Relaxed structures: AlAs/Al0.0625Ga0.9375As on AlP0.75Sb0.25(001)

Each layer is strained to the substrate's lattice, and an alloy is one quasirandom cell.

Bulk Al0.0625Ga0.9375As, strained in its (001) plane (Al0.0625Ga0.9375As), relaxed in r2SCAN+rVV10:
{"group": "P-4m2", "cell": {"a": 7.975, "c": 11.325}, "sites": [["Al", "1a", 0, 0, 0], ["As", "4j", 0, 0.2498, 0.875], ["As", "4j", 0, 0.25, 0.375], ["As", "4k", 0.25, 0.5, 0.125], ["As", "4k", 0.2501, 0.5, 0.6249], ["Ga", "1b", 0.5, 0.5, 0], ["Ga", "1c", 0.5, 0.5, 0.5], ["Ga", "1d", 0, 0, 0.5], ["Ga", "2g", 0, 0.5, 0.5], ["Ga", "2g", 0, 0.5, 0.9998], ["Ga", "8l", 0.25, 0.2502, 0.7499]]}

A superlattice of the two layers (26 Al, 48 As and 22 Ga atoms), relaxed in r2SCAN:
96
Lattice="7.9748 0 0 0 7.9748 0 0 0 34.0563" pbc="T T T"
Al 0 0 0.717
Al 3.987 0 0.717
Al 0 3.987 0.717
Al 3.987 3.987 0.718
As 1.994 0 2.138
As 5.981 0 2.138
As 1.993 3.987 2.139
As 5.981 3.987 2.138
Al 1.994 1.994 3.56
Al 5.981 1.994 3.56
Al 1.994 5.981 3.56
Al 5.981 5.981 3.56
As 0 1.994 4.982
As 3.987 1.994 4.981
As 0 5.981 4.982
As 3.987 5.981 4.981
Al 0 0 6.403
Al 3.987 0 6.403
Al 0 3.987 6.403
Al 3.987 3.987 6.403
As 1.994 0 7.825
As 5.981 0 7.825
As 1.994 3.987 7.825
As 5.981 3.987 7.825
Al 1.994 1.994 9.246
Al 5.981 1.994 9.246
Al 1.994 5.981 9.246
Al 5.981 5.981 9.246
As 0 1.994 10.668
As 3.987 1.993 10.668
As 0 5.981 10.668
As 3.987 5.981 10.668
Al 0 0 12.09
Al 3.987 0 12.09
Al 0 3.987 12.09
Al 3.987 3.987 12.089
As 1.994 0 13.512
As 5.981 0 13.512
As 1.995 3.987 13.51
As 5.98 3.987 13.51
Al 1.993 1.995 14.932
Al 5.982 1.995 14.932
Al 1.993 5.98 14.932
Al 5.982 5.98 14.932
As 3.987 1.993 16.349
As 3.987 5.981 16.349
As 0 1.991 16.35
As 0 5.984 16.35
Al 0 0 17.771
Ga 3.987 0 17.775
Ga 0 3.987 17.77
Ga 3.987 3.987 17.772
As 1.991 0 19.188
As 5.983 0 19.188
As 1.994 3.987 19.189
As 5.981 3.987 19.189
Ga 1.995 1.993 20.605
Ga 5.979 1.993 20.605
Ga 1.995 5.981 20.605
Ga 5.979 5.981 20.605
As 0 1.994 22.02
As 3.987 1.995 22.022
As 0 5.981 22.02
As 3.987 5.98 22.022
Ga 0 0 23.436
Ga 3.987 0 23.437
Ga 0 3.987 23.436
Ga 3.987 3.987 23.437
As 1.994 0 24.853
As 5.981 0 24.853
As 1.995 3.987 24.852
As 5.98 3.987 24.852
Ga 1.994 1.995 26.268
Ga 5.981 1.995 26.268
Ga 1.994 5.98 26.268
Ga 5.981 5.98 26.268
As 0 1.992 27.686
As 3.987 1.993 27.685
As 0 5.983 27.686
As 3.987 5.981 27.685
Al 0 0 29.102
Ga 3.987 0 29.105
Ga 0 3.987 29.098
Ga 3.987 3.987 29.101
As 1.992 0 30.517
As 5.983 0 30.517
As 1.993 3.987 30.517
As 5.981 3.987 30.517
Ga 1.995 1.994 31.935
Ga 5.979 1.994 31.935
Ga 1.995 5.981 31.935
Ga 5.979 5.981 31.935
As 0 1.994 33.357
As 3.987 1.995 33.359
As 0 5.981 33.357
As 3.987 5.98 33.359
